Relaxed point defects in Mg3AsN (P63/mmc)

Each is one defect in a periodic cell, named by the atoms that it adds and removes. Nearby atoms may have rearranged, and its site needn't be the most stable one. Unless it was free, the lattice is the bulk crystal's, which may come from another functional.

One N vacancy (As12Mg36N11), relaxed in r2SCAN:
59
Lattice="0 0 10.0845 8.927 5.154 0 -8.927 5.154 0" pbc="T T T"
N -5.95 6.871 1.1
N 0 6.873 1.1
N 5.95 6.871 1.1
Mg -2.977 3.307 2.514
Mg 2.977 3.307 2.514
As -5.951 3.436 2.527
As 5.951 3.436 2.527
Mg -7.327 6.076 2.514
Mg -4.571 6.075 2.503
Mg -1.377 6.078 2.514
Mg 1.377 6.078 2.514
Mg 4.571 6.075 2.503
Mg 7.327 6.076 2.514
Mg 0 8.466 2.503
As 0 3.436 2.567
N -5.939 6.865 3.925
N 0 6.886 3.925
N 5.939 6.865 3.925
Mg -4.465 2.587 5.032
Mg 4.465 2.587 5.032
Mg -5.959 5.148 5.032
Mg 5.959 5.148 5.032
Mg -1.497 7.727 5.032
Mg 1.497 7.727 5.032
As 0 0.045 5.12
Mg -1.517 2.56 5.063
Mg 1.517 2.56 5.063
As -2.937 5.132 5.12
As 2.937 5.132 5.12
Mg 0 5.188 5.063
N -5.951 3.436 6.145
N 5.951 3.436 6.145
As -2.928 1.745 7.542
As 2.928 1.745 7.542
As 0 6.817 7.542
Mg 0 1.746 7.637
Mg -4.58 4.238 7.551
Mg 4.58 4.238 7.551
Mg -1.464 4.281 7.637
Mg 1.464 4.281 7.637
Mg -2.985 7.001 7.551
Mg 2.985 7.001 7.551
Mg -1.595 9.377 7.551
Mg 1.595 9.377 7.551
N 0 3.436 8.896
N -5.951 3.436 8.963
N 5.951 3.436 8.963
As 0 0.003 10.078
Mg -4.461 2.589 10.08
Mg -1.499 2.571 10.062
Mg 1.499 2.571 10.062
Mg 4.461 2.589 10.08
Mg -5.963 5.15 10.08
As -2.973 5.153 10.078
Mg 0 5.166 10.062
As 2.973 5.153 10.078
Mg 5.963 5.15 10.08
Mg -1.497 7.723 10.08
Mg 1.497 7.723 10.08
